Relaxed structures from a DFT study of a stack of amorphous SiO2 between Pt(111) electrodes

They can include metastable forms and reference structures, such as a clean host or a free molecule. Learned potentials proposed many of the starting structures, and made any amorphous part.

A periodic cell (O76Pt75Si38), relaxed in r2SCAN:
189
Lattice="10.0476 0 0 0.3865 10.0402 0 0.9044 -0.2155 30.2441" pbc="T T T"
Pt 0.314 5.527 0.037
Pt 1.161 8.179 0.047
Pt 4.202 1.449 0.096
Pt 6.827 2.181 0.075
Pt 9.511 2.81 0.092
Pt 5.716 6.804 0.128
Pt 3.822 8.806 0.073
Pt 6.553 9.541 0.088
Pt 8.919 0.122 0.162
Pt 1.531 0.765 0.166
Pt 2.331 3.408 0.224
Pt 7.599 4.828 0.167
Pt 8.461 7.499 0.167
Pt 5.797 0.994 2.335
Pt 8.517 1.74 2.299
Pt 10.049 6.981 2.295
Pt 2.726 7.66 2.308
Pt 3.079 0.316 2.422
Pt 1.145 2.345 2.449
Pt 3.86 3.01 2.405
Pt 6.5 3.703 2.376
Pt 9.253 4.377 2.428
Pt 1.934 5.027 2.364
Pt 4.605 5.681 2.37
Pt 5.412 8.375 2.372
Pt 8.122 9.044 2.421
Pt 0.774 9.668 2.433
Pt 7.296 6.357 2.455
Pt 7.373 0.581 4.581
Pt 5.404 2.578 4.595
Pt 8.113 3.23 4.643
Pt 3.487 4.59 4.633
Pt 1.545 6.596 4.558
Pt 4.243 7.27 4.639
Pt 9.661 8.545 4.628
Pt 5.043 9.954 4.604
Pt 10.056 1.209 4.674
Pt 2.68 1.881 4.699
Pt 0.776 3.91 4.658
Pt 6.188 5.251 4.726
Pt 8.875 5.901 4.682
Pt 6.95 7.927 4.654
Pt 2.305 9.279 4.67
Pt 6.945 2.152 6.839
Pt 6.56 9.497 6.847
Pt 8.875 0.102 6.858
Pt 4.246 1.472 6.874
Pt 9.658 2.804 6.888
Pt 2.309 3.465 6.894
Pt 5.007 4.16 6.922
Pt 10.449 5.472 6.871
Pt 3.123 6.145 6.888
Pt 8.463 7.452 6.921
Pt 1.149 8.134 6.856
Pt 3.865 8.841 6.858
Pt 7.728 4.83 7.02
Pt 5.784 6.822 6.978
Pt 1.555 0.795 7.085
Pt 5.845 1.067 9.091
Pt 8.467 1.637 9.13
Pt 1.977 5.094 9.113
Pt 2.642 7.688 9.146
Pt 5.392 8.301 9.114
Pt 3.01 0.291 9.247
Pt 1.108 2.256 9.234
Pt 3.84 3.015 9.161
Pt 6.494 3.668 9.223
Pt 9.123 4.367 9.183
Pt 9.996 7.009 9.168
Pt 8.096 9.034 9.156
Pt 0.671 9.615 9.226
Pt 4.583 5.64 9.467
Pt 7.299 6.39 9.468
O 10.425 3.635 10.7
O 4.909 9.644 10.745
Si 5.868 6.175 11.292
O 5.272 7.397 12.188
Si 5.087 9.018 12.238
Si 10.086 3.384 12.261
O 6.443 5.097 12.36
O 9.545 1.894 12.579
O 8.982 4.458 12.758
O 6.47 9.563 12.899
O 1.481 3.467 13.019
O 3.752 9.436 13.052
Si 7.55 4.71 13.474
Si 9.691 1.176 14.026
O 1.046 0.376 14.065
O 3.646 4.787 14.124
O 8.413 0.195 14.16
O 7.075 3.348 14.211
Si 2.061 4.307 14.243
Si 2.664 9.384 14.239
O 2.045 7.898 14.318
Si 7.239 9.808 14.304
O 1.024 5.519 14.439
O 7.665 5.909 14.549
O 6.048 0.992 14.987
O 9.713 2.351 15.177
Si 1.068 6.948 15.172
O 9.635 7.56 15.206
O 7.193 8.447 15.194
Si 6.448 2.485 15.435
Si 8.103 7.142 15.503
O 3.47 9.697 15.595
O 2.392 3.547 15.685
Si 3.9 4.245 15.675
O 5.109 3.24 15.92
O 7.561 2.312 16.602
Si 9.127 2.737 16.658
O 3.997 5.483 16.701
O 1.622 6.75 16.678
O 9.106 4.304 17.131
O 7.987 6.686 17.053
Si 3.58 9.494 17.18
Si 3.011 6.516 17.472
O 3.749 7.944 17.599
O 4.529 0.209 17.665
O 10.015 1.925 17.724
O 1.857 0.072 17.845
Si 8.1 5.337 17.934
O 6.606 4.704 18.055
Si 10.621 0.691 18.556
O 5.625 2.354 18.665
O 2.681 5.896 18.914
O 9.801 9.655 18.919
Si 5.027 0.91 19.011
Si 6.003 3.794 19.255
O 8.556 5.642 19.482
O 6.155 0.026 19.809
O 4.686 4.454 19.907
O 3.738 1.106 20
O 0.765 1.039 20.172
O 7.209 3.621 20.337
Si 3.389 5.348 20.257
Si 9.465 0.142 20.49
Si 8.251 4.765 20.846
O 8.238 1.139 20.887
O 2.297 4.465 21.06
O 3.868 6.622 21.112
Si 6.768 0.548 21.245
O 9.688 4.269 21.398
Si 4.043 0.723 21.539
O 9.882 8.976 21.572
O 4.46 9.154 21.606
O 5.523 1.397 21.854
Si 1.054 4.622 22.093
O 7.441 5.427 22.084
Si 4.304 7.688 22.23
O 7.487 9.533 22.424
O 3.021 1.279 22.632
O 1.087 6.154 22.666
O 5.74 7.267 22.808
Si 8.887 8.854 22.871
Si 7.066 6.476 23.253
O 8.411 7.387 23.339
O 3.121 7.755 23.344
O 1.283 3.658 23.383
Si 1.993 6.736 23.893
O 9.705 9.519 24.104
Si 3.283 1.323 24.221
O 3.509 2.885 24.629
O 2.761 5.465 24.57
O 4.454 0.272 24.666
Si 2.251 3.927 24.665
O 6.716 5.886 24.74
O 1.94 0.857 24.987
O 1.041 7.458 24.972
Si 10.142 8.689 25.442
O 4.946 7.672 25.58
Si 4.959 9.268 25.929
O 1.419 3.736 26.04
Si 5.905 6.429 26.055
O 8.757 8.255 26.108
Si 1.874 0.339 26.524
O 6.395 9.53 26.633
O 10.965 9.502 26.577
O 5.095 5.245 26.807
O 3.639 9.57 26.845
O 6.871 7.019 27.22
Si 7.56 8.497 27.16
O 1.759 1.586 27.538
Si 1.857 3.206 27.507
O 3.416 3.613 27.731
Si 4.546 4.68 28.235
O 8.212 9.028 28.505
O 10.941 3.818 28.653
Pt 5.858 3.93 30.01
Pt 3.938 5.952 30.065
